Relaxed structures from a DFT study of Mo(CH2CHCH2) adsorbed on Mo(321)

They can include metastable forms and reference structures, such as a clean host or a free molecule. Learned potentials proposed many of the starting structures, and made any amorphous part.

A slab (C3H5Mo67), relaxed in rev-vdW-DF2 with the first 30 atoms held:
75
Lattice="9.9571 0 0 -1.9914 11.1768 0 0 0 25" pbc="T T F"
Mo 0 0 6
Mo 7.966 1.863 6
Mo 5.974 3.726 6
Mo 3.983 5.588 6
Mo 1.991 7.451 6
Mo 0 9.314 6
Mo 2.987 0.532 6.841
Mo 0.996 2.395 6.841
Mo 8.961 4.258 6.841
Mo 6.97 6.121 6.841
Mo 4.978 7.983 6.841
Mo 2.987 9.846 6.841
Mo 5.974 1.065 7.683
Mo 3.983 2.927 7.683
Mo 1.991 4.79 7.683
Mo 0 6.653 7.683
Mo 7.966 8.516 7.683
Mo 5.974 10.379 7.683
Mo 8.961 1.597 8.525
Mo 6.97 3.46 8.525
Mo 4.978 5.322 8.525
Mo 2.987 7.185 8.525
Mo 0.996 9.048 8.525
Mo -0.996 10.911 8.525
Mo 3.983 0.266 9.366
Mo 1.991 2.129 9.366
Mo 0 3.992 9.366
Mo 7.966 5.854 9.366
Mo 5.974 7.717 9.366
Mo 3.983 9.58 9.366
Mo 6.988 0.79 10.225
Mo 5.005 2.661 10.22
Mo 3.013 4.518 10.211
Mo 1.018 6.37 10.202
Mo -0.98 8.242 10.206
Mo 6.966 10.113 10.192
Mo 0.022 1.298 11.064
Mo 8.009 3.157 11.081
Mo 6.017 5.032 11.07
Mo 4.029 6.895 11.069
Mo 2.03 8.756 11.06
Mo 0.028 10.629 11.053
Mo 3.025 1.836 11.904
Mo 1.028 3.685 11.916
Mo -0.957 5.562 11.908
Mo 7.011 7.428 11.909
Mo 5.003 9.305 11.906
Mo 3.021 11.168 11.873
Mo 7.991 9.829 12.714
Mo 7.984 0.534 12.849
Mo 5.976 2.415 12.775
Mo 4.006 4.257 12.767
Mo 2.023 6.101 12.75
Mo 0.079 7.915 12.762
Mo 8.959 2.998 13.536
Mo 6.94 4.804 13.494
Mo 4.994 6.676 13.519
Mo 3.014 8.509 13.486
Mo 0.967 10.337 13.506
Mo 0.966 1.043 13.638
Mo 3.932 1.593 14.236
Mo 1.991 3.451 14.219
Mo -0.021 5.308 14.246
Mo 3.806 10.911 14.207
Mo 7.994 7.207 14.277
Mo 6.026 9.045 14.269
Mo -1.003 9.643 14.921
C 8.961 1.114 15.117
C 7.821 0.119 15.159
H 8.647 2.122 15.522
C 0.278 0.625 15.71
H 6.976 0.604 15.744
H 6.178 10.423 15.821
H 0.814 1.349 16.336
H -1.882 10.888 16.366

A slab (C3H5Mo67), relaxed in rev-vdW-DF2 with the first 30 atoms held:
75
Lattice="9.9571 0 0 -1.9914 11.1768 0 0 0 25" pbc="T T F"
Mo 0 0 6
Mo 7.966 1.863 6
Mo 5.974 3.726 6
Mo 3.983 5.588 6
Mo 1.991 7.451 6
Mo 0 9.314 6
Mo 2.987 0.532 6.841
Mo 0.996 2.395 6.841
Mo 8.961 4.258 6.841
Mo 6.97 6.121 6.841
Mo 4.978 7.983 6.841
Mo 2.987 9.846 6.841
Mo 5.974 1.065 7.683
Mo 3.983 2.927 7.683
Mo 1.991 4.79 7.683
Mo 0 6.653 7.683
Mo 7.966 8.516 7.683
Mo 5.974 10.379 7.683
Mo 8.961 1.597 8.525
Mo 6.97 3.46 8.525
Mo 4.978 5.322 8.525
Mo 2.987 7.185 8.525
Mo 0.996 9.048 8.525
Mo -0.996 10.911 8.525
Mo 3.983 0.266 9.366
Mo 1.991 2.129 9.366
Mo 0 3.992 9.366
Mo 7.966 5.854 9.366
Mo 5.974 7.717 9.366
Mo 3.983 9.58 9.366
Mo 6.968 0.792 10.17
Mo 4.979 2.662 10.222
Mo 3.003 4.53 10.218
Mo 1.016 6.386 10.226
Mo -0.974 8.247 10.225
Mo 6.99 10.099 10.208
Mo 7.993 3.178 11.05
Mo 0.042 1.309 11.054
Mo 6.015 5.032 11.066
Mo 4.025 6.896 11.073
Mo 2.035 8.76 11.079
Mo 0.035 10.625 11.073
Mo 4.978 0.011 11.852
Mo 3.008 1.87 11.874
Mo 1.038 3.706 11.913
Mo -0.96 5.561 11.918
Mo 7.01 7.432 11.922
Mo 5.01 9.295 11.915
Mo 7.949 0.547 12.663
Mo 5.97 2.377 12.757
Mo 3.99 4.251 12.782
Mo 2.008 6.111 12.775
Mo 0.017 7.971 12.774
Mo 7.995 9.842 12.841
Mo 0.992 1.088 13.536
Mo 6.946 4.802 13.488
Mo 4.943 6.66 13.497
Mo 2.986 8.547 13.493
Mo 1.031 10.404 13.468
Mo 8.942 2.905 13.551
Mo 1.972 3.433 14.243
Mo -0.044 5.285 14.232
Mo 7.931 7.156 14.249
Mo 4.005 1.571 14.284
Mo 6.013 9.027 14.297
Mo 3.997 10.911 14.353
Mo 8.785 0.448 14.916
C 5.198 0.777 16.262
C 5.149 10.329 16.254
C 3.729 10.607 16.474
H 4.153 0.889 16.617
H 5.829 1.626 16.563
H 5.436 9.293 16.56
H 5.865 11.05 16.77
H 3.08 9.815 16.852

A slab (C3H5Mo67), relaxed in rev-vdW-DF2 with the first 30 atoms held:
75
Lattice="9.9571 0 0 -1.9914 11.1768 0 0 0 25" pbc="T T F"
Mo 0 0 6
Mo 7.966 1.863 6
Mo 5.974 3.726 6
Mo 3.983 5.588 6
Mo 1.991 7.451 6
Mo 0 9.314 6
Mo 2.987 0.532 6.841
Mo 0.996 2.395 6.841
Mo 8.961 4.258 6.841
Mo 6.97 6.121 6.841
Mo 4.978 7.983 6.841
Mo 2.987 9.846 6.841
Mo 5.974 1.065 7.683
Mo 3.983 2.927 7.683
Mo 1.991 4.79 7.683
Mo 0 6.653 7.683
Mo 7.966 8.516 7.683
Mo 5.974 10.379 7.683
Mo 8.961 1.597 8.525
Mo 6.97 3.46 8.525
Mo 4.978 5.322 8.525
Mo 2.987 7.185 8.525
Mo 0.996 9.048 8.525
Mo -0.996 10.911 8.525
Mo 3.983 0.266 9.366
Mo 1.991 2.129 9.366
Mo 0 3.992 9.366
Mo 7.966 5.854 9.366
Mo 5.974 7.717 9.366
Mo 3.983 9.58 9.366
Mo 6.987 0.801 10.219
Mo 5.001 2.658 10.223
Mo 3.013 4.511 10.207
Mo 1.013 6.383 10.207
Mo -0.994 8.241 10.17
Mo 6.976 10.11 10.224
Mo 0.037 1.315 11.058
Mo 8.001 3.172 11.072
Mo 6.018 5.041 11.079
Mo 4.025 6.899 11.069
Mo 2.024 8.77 11.065
Mo 0.038 10.613 11.063
Mo 3.023 1.825 11.915
Mo 1.042 3.707 11.899
Mo -0.964 5.568 11.903
Mo 6.99 7.45 11.887
Mo 4.994 9.309 11.87
Mo 3.02 11.145 11.925
Mo -0.009 7.979 12.698
Mo 7.951 9.854 12.706
Mo 7.954 0.541 12.78
Mo 5.994 2.385 12.774
Mo 4.014 4.243 12.77
Mo 2.065 6.069 12.784
Mo 0.958 1.103 13.455
Mo 8.936 2.943 13.49
Mo 6.978 4.861 13.51
Mo 5.01 6.672 13.498
Mo 2.988 8.516 13.513
Mo 0.914 10.364 13.652
Mo 3.949 1.562 14.219
Mo 1.967 3.434 14.242
Mo 3.973 10.874 14.248
Mo 0.031 5.29 14.251
Mo 8.033 7.25 14.344
Mo 5.977 9.031 14.265
Mo 0.851 7.771 14.942
H -0.397 10.506 15.505
C 0.017 9.551 15.932
C 7.486 8.671 16.035
H 7.183 9.753 15.986
C -1.003 8.53 16.225
H 6.914 8.158 16.823
H 0.716 9.766 16.755
H -0.755 7.892 17.088

A slab (C3H5Mo67), relaxed in rev-vdW-DF2 with the first 30 atoms held:
75
Lattice="9.9571 0 0 -1.9914 11.1768 0 0 0 25" pbc="T T F"
Mo 0 0 6
Mo 7.966 1.863 6
Mo 5.974 3.726 6
Mo 3.983 5.588 6
Mo 1.991 7.451 6
Mo 0 9.314 6
Mo 2.987 0.532 6.841
Mo 0.996 2.395 6.841
Mo 8.961 4.258 6.841
Mo 6.97 6.121 6.841
Mo 4.978 7.983 6.841
Mo 2.987 9.846 6.841
Mo 5.974 1.065 7.683
Mo 3.983 2.927 7.683
Mo 1.991 4.79 7.683
Mo 0 6.653 7.683
Mo 7.966 8.516 7.683
Mo 5.974 10.379 7.683
Mo 8.961 1.597 8.525
Mo 6.97 3.46 8.525
Mo 4.978 5.322 8.525
Mo 2.987 7.185 8.525
Mo 0.996 9.048 8.525
Mo -0.996 10.911 8.525
Mo 3.983 0.266 9.366
Mo 1.991 2.129 9.366
Mo 0 3.992 9.366
Mo 7.966 5.854 9.366
Mo 5.974 7.717 9.366
Mo 3.983 9.58 9.366
Mo 6.979 0.796 10.178
Mo 4.989 2.657 10.223
Mo 3.01 4.524 10.222
Mo 1.019 6.383 10.225
Mo -0.977 8.234 10.216
Mo 6.988 10.1 10.215
Mo 7.997 3.17 11.047
Mo 0.034 1.305 11.06
Mo 6.015 5.038 11.059
Mo 4.018 6.89 11.075
Mo 2.032 8.754 11.075
Mo 0.04 10.616 11.076
Mo 3.027 1.845 11.898
Mo 1.04 3.702 11.909
Mo -0.95 5.568 11.91
Mo 6.99 7.446 11.929
Mo 5 9.291 11.876
Mo 3.015 11.168 11.886
Mo 7.973 0.528 12.722
Mo 5.985 2.394 12.752
Mo 4.001 4.279 12.784
Mo 2.018 6.108 12.783
Mo 0.034 7.957 12.784
Mo 8.035 9.787 12.798
Mo 0.964 1.045 13.533
Mo 8.931 2.932 13.534
Mo 6.974 4.77 13.465
Mo 4.964 6.659 13.503
Mo 3.003 8.558 13.482
Mo 0.997 10.382 13.493
Mo 3.944 1.569 14.208
Mo 1.96 3.434 14.229
Mo -0.026 5.278 14.247
Mo 3.937 10.949 14.226
Mo 7.927 7.08 14.269
Mo 5.996 9.116 14.407
Mo 8.924 0.299 14.934
C 6.102 7.344 15.881
H 5.352 6.531 15.955
H 7.106 6.919 16.223
C 5.697 8.578 16.524
C 6.617 9.689 16.616
H 7.674 9.451 16.806
H 4.686 8.662 16.928
H 6.242 10.52 17.238

A slab (C3H5Mo67), relaxed in rev-vdW-DF2 with the first 30 atoms held:
75
Lattice="9.9571 0 0 -1.9914 11.1768 0 0 0 25" pbc="T T F"
Mo 0 0 6
Mo 7.966 1.863 6
Mo 5.974 3.726 6
Mo 3.983 5.588 6
Mo 1.991 7.451 6
Mo 0 9.314 6
Mo 2.987 0.532 6.841
Mo 0.996 2.395 6.841
Mo 8.961 4.258 6.841
Mo 6.97 6.121 6.841
Mo 4.978 7.983 6.841
Mo 2.987 9.846 6.841
Mo 5.974 1.065 7.683
Mo 3.983 2.927 7.683
Mo 1.991 4.79 7.683
Mo 0 6.653 7.683
Mo 7.966 8.516 7.683
Mo 5.974 10.379 7.683
Mo 8.961 1.597 8.525
Mo 6.97 3.46 8.525
Mo 4.978 5.322 8.525
Mo 2.987 7.185 8.525
Mo 0.996 9.048 8.525
Mo -0.996 10.911 8.525
Mo 3.983 0.266 9.366
Mo 1.991 2.129 9.366
Mo 0 3.992 9.366
Mo 7.966 5.854 9.366
Mo 5.974 7.717 9.366
Mo 3.983 9.58 9.366
Mo 6.994 0.781 10.211
Mo 4.995 2.655 10.206
Mo 2.997 4.521 10.221
Mo 1.016 6.389 10.217
Mo -0.973 8.244 10.223
Mo 6.988 10.099 10.221
Mo 0.044 1.303 11.074
Mo 7.997 3.164 11.061
Mo 6.009 5.045 11.057
Mo 4.031 6.902 11.058
Mo 2.034 8.762 11.075
Mo 0.042 10.616 11.074
Mo 3.006 1.852 11.896
Mo 1.031 3.712 11.898
Mo -0.956 5.56 11.911
Mo 7.014 7.423 11.911
Mo 5.015 9.297 11.928
Mo 3.007 11.171 11.871
Mo 5.945 2.412 12.696
Mo 3.979 4.27 12.742
Mo 8.004 0.5 12.801
Mo 2.007 6.143 12.778
Mo 0.02 7.97 12.779
Mo 7.985 9.811 12.795
Mo 1.002 1.057 13.484
Mo 8.924 2.903 13.537
Mo 6.925 4.776 13.533
Mo 4.966 6.684 13.491
Mo 2.961 8.526 13.468
Mo 1.025 10.409 13.489
Mo 3.98 1.657 14.211
Mo 1.946 3.452 14.206
Mo -0.038 5.288 14.23
Mo 7.946 7.127 14.245
Mo 5.979 8.98 14.3
Mo 4.125 10.977 14.351
Mo 6.962 2.106 15.018
C 5.077 10.072 16.224
H 6.182 9.926 16.35
C 6.635 0.222 16.69
H 4.517 9.25 16.689
H 8.596 1.153 16.973
C 7.514 1.329 16.975
H 5.646 0.249 17.16
H 7.169 2.061 17.719
